Relaxed crystal structures

ZrI2 (P21/m), relaxed in vdW-DF3-opt2:
{"group": "P2_1/m", "cell": {"a": 6.819, "b": 3.727, "c": 14.932, "beta": 95.8}, "sites": [["Zr", "2e", 0.1895, 0.25, 0.0039], ["Zr", "2e", 0.3118, 0.75, 0.5034], ["I", "2e", 0.6029, 0.25, 0.1106], ["I", "2e", 0.889, 0.25, 0.8518], ["I", "2e", 0.9472, 0.75, 0.6107], ["I", "2e", 0.5481, 0.75, 0.352]]}

ZrCl2 (R3m), relaxed in vdW-DF3-opt2:
{"group": "R3m", "cell": {"a": 3.378, "c": 19.218}, "sites": [["Zr", "3a", 0, 0, 0], ["Cl", "3a", 0, 0, 0.2442], ["Cl", "3a", 0, 0, 0.4225]]}

ZrI2 (R3m), relaxed in vdW-DF3-opt2:
{"group": "R3m", "cell": {"a": 3.78, "c": 21.992}, "sites": [["Zr", "3a", 0, 0, 0], ["I", "3a", 0, 0, 0.2449], ["I", "3a", 0, 0, 0.4219]]}

ZrI2 (Pnma), relaxed in vdW-DF3-opt2:
{"group": "Pnma", "cell": {"a": 6.808, "b": 3.729, "c": 14.926}, "sites": [["Zr", "4c", 0.8113, 0.25, 0.0038], ["I", "4c", 0.4221, 0.25, 0.1098], ["I", "4c", 0.0789, 0.25, 0.8522]]}

Zr2Pd2InSb (I-42d), relaxed in vdW-DF3-opt2:
{"group": "I-42d", "cell": {"a": 6.34, "c": 12.729}, "sites": [["In", "4a", 0, 0, 0], ["Sb", "4b", 0, 0, 0.5], ["Zr", "8c", 0, 0, 0.2457], ["Pd", "8d", 0.2556, 0.25, 0.125]]}

PdZr2Se4 (Pm), relaxed in r2SCAN:
{"group": "Pm", "cell": {"a": 6.719, "b": 3.898, "c": 6.348, "beta": 89.16}, "sites": [["Zr", "1a", 0.99, 0, 0.01], ["Zr", "1b", 0.497, 0.5, 0.0641], ["Se", "1a", 0.2983, 0, 0.2822], ["Se", "1b", 0.8554, 0.5, 0.2736], ["Se", "1a", 0.6538, 0, 0.7955], ["Se", "1b", 0.1753, 0.5, 0.7892], ["Pd", "1a", 0.6483, 0, 0.3788]]}

PdZr2S4 (Pm), relaxed in vdW-DF3-opt2:
{"group": "Pm", "cell": {"a": 6.383, "b": 3.731, "c": 6.032, "beta": 88.94}, "sites": [["Zr", "1a", 0.99, 0, 0.01], ["Zr", "1b", 0.4902, 0.5, 0.057], ["S", "1a", 0.2952, 0, 0.2789], ["S", "1b", 0.8471, 0.5, 0.2664], ["S", "1a", 0.6498, 0, 0.7984], ["S", "1b", 0.1714, 0.5, 0.7848], ["Pd", "1a", 0.6451, 0, 0.3932]]}

PdZr2Se2S2 (Pm), relaxed in vdW-DF3-opt2:
{"group": "Pm", "cell": {"a": 6.498, "b": 3.795, "c": 6.268, "beta": 86.09}, "sites": [["Zr", "1a", 0.99, 0, 0.01], ["Zr", "1b", 0.4864, 0.5, 0.0621], ["Se", "1a", 0.2753, 0, 0.3052], ["S", "1b", 0.8333, 0.5, 0.2487], ["Se", "1a", 0.6581, 0, 0.7847], ["S", "1b", 0.1833, 0.5, 0.8034], ["Pd", "1a", 0.6463, 0, 0.3724]]}

PdZr2Se2S2 (Pm), relaxed in r2SCAN:
{"group": "Pm", "cell": {"a": 6.584, "b": 3.813, "c": 6.156, "beta": 90.04}, "sites": [["Zr", "1a", 0.99, 0, 0.01], ["Zr", "1b", 0.4956, 0.5, 0.0608], ["S", "1a", 0.3027, 0, 0.2593], ["Se", "1b", 0.855, 0.5, 0.2886], ["S", "1a", 0.6507, 0, 0.81], ["Se", "1b", 0.1685, 0.5, 0.7713], ["Pd", "1a", 0.6271, 0, 0.4034]]}

PdZr2SeS3 (Pm), relaxed in r2SCAN:
{"group": "Pm", "cell": {"a": 6.518, "b": 3.786, "c": 6.126, "beta": 88.12}, "sites": [["Zr", "1a", 0.99, 0, 0.01], ["Zr", "1b", 0.4987, 0.5, 0.0588], ["Se", "1a", 0.2962, 0, 0.3013], ["S", "1b", 0.8448, 0.5, 0.2572], ["S", "1a", 0.6584, 0, 0.803], ["S", "1b", 0.1808, 0.5, 0.8022], ["Pd", "1a", 0.6637, 0, 0.3938]]}

PdZr2S4 (Cm), relaxed in vdW-DF3-opt2:
{"group": "Cm", "cell": {"a": 13.807, "b": 3.725, "c": 6.392, "beta": 118.11}, "sites": [["Zr", "2a", 0.005, 0, 0.995], ["Zr", "2a", 0.5258, 0, 0.5326], ["S", "2a", 0.1349, 0, 0.4493], ["S", "2a", 0.6319, 0, 0.997], ["S", "2a", 0.8958, 0, 0.5513], ["S", "2a", 0.3948, 0, 0.0696], ["Pd", "2a", 0.1947, 0, 0.8608]]}
